Relaxed point defects in Hf3N (R-3c)

Each is one defect in a periodic cell, named by the atoms that it adds and removes. Nearby atoms may have rearranged, and its site needn't be the most stable one. Unless it was free, the lattice is the bulk crystal's, which may come from another functional.

Sb in place of one N atom (Hf36N11Sb), relaxed in r2SCAN:
48
Lattice="2.7805 8.0267 -5.1782 8.3416 1.6053 5.1782 8.3416 -1.6053 -5.1782" pbc="T T T"
Hf 9.067 6.43 -8.847
Hf 10.308 1.57 -6.463
Hf 10.158 4.73 -6.454
Hf 7.498 6.421 -6.41
Hf 13.05 6.41 -6.435
N 5.571 3.212 -5.175
N 11.126 3.232 -5.183
N 8.384 8.023 -5.168
Hf 14.821 3.227 -3.954
Hf 6.596 1.664 -3.922
Hf 12.08 1.709 -3.895
Hf 3.793 3.114 -3.878
Hf 9.319 3.181 -3.884
Hf 6.434 4.783 -3.882
Hf 11.973 4.834 -3.879
Hf 9.283 6.427 -3.915
Hf 14.814 6.517 -3.87
Hf 6.521 7.917 -3.886
Hf 12.069 7.968 -3.896
Hf 9.532 0.201 -3.557
Hf 3.726 6.128 -3.621
N 2.822 1.614 -2.622
N 13.844 1.647 -2.636
N 5.582 6.401 -2.559
N 11.119 6.404 -2.612
N 16.632 6.392 -2.554
N 8.35 1.654 -2.537
Hf 15.674 1.859 -1.578
Hf 10.003 7.891 -1.512
Hf 7.413 0.063 -1.275
Hf 12.91 0.1 -1.331
Hf 4.652 1.519 -1.303
Hf 7.478 3.221 -1.299
Hf 13.027 3.258 -1.3
Hf 10.144 4.879 -1.268
Hf 15.682 4.892 -1.296
Hf 7.38 6.353 -1.297
Hf 12.872 6.364 -1.254
Hf 10.193 1.639 -1.215
Hf 4.635 4.812 -1.233
N 11.096 0.022 -0.005
Sb 0.115 0.072 -0.001
N 8.327 4.808 0.007
Hf 12.057 1.61 1.217
Hf 6.406 1.623 1.268
Hf 9.3 3.275 1.281
Hf 9.143 6.425 1.319
Hf 10.502 1.47 3.584
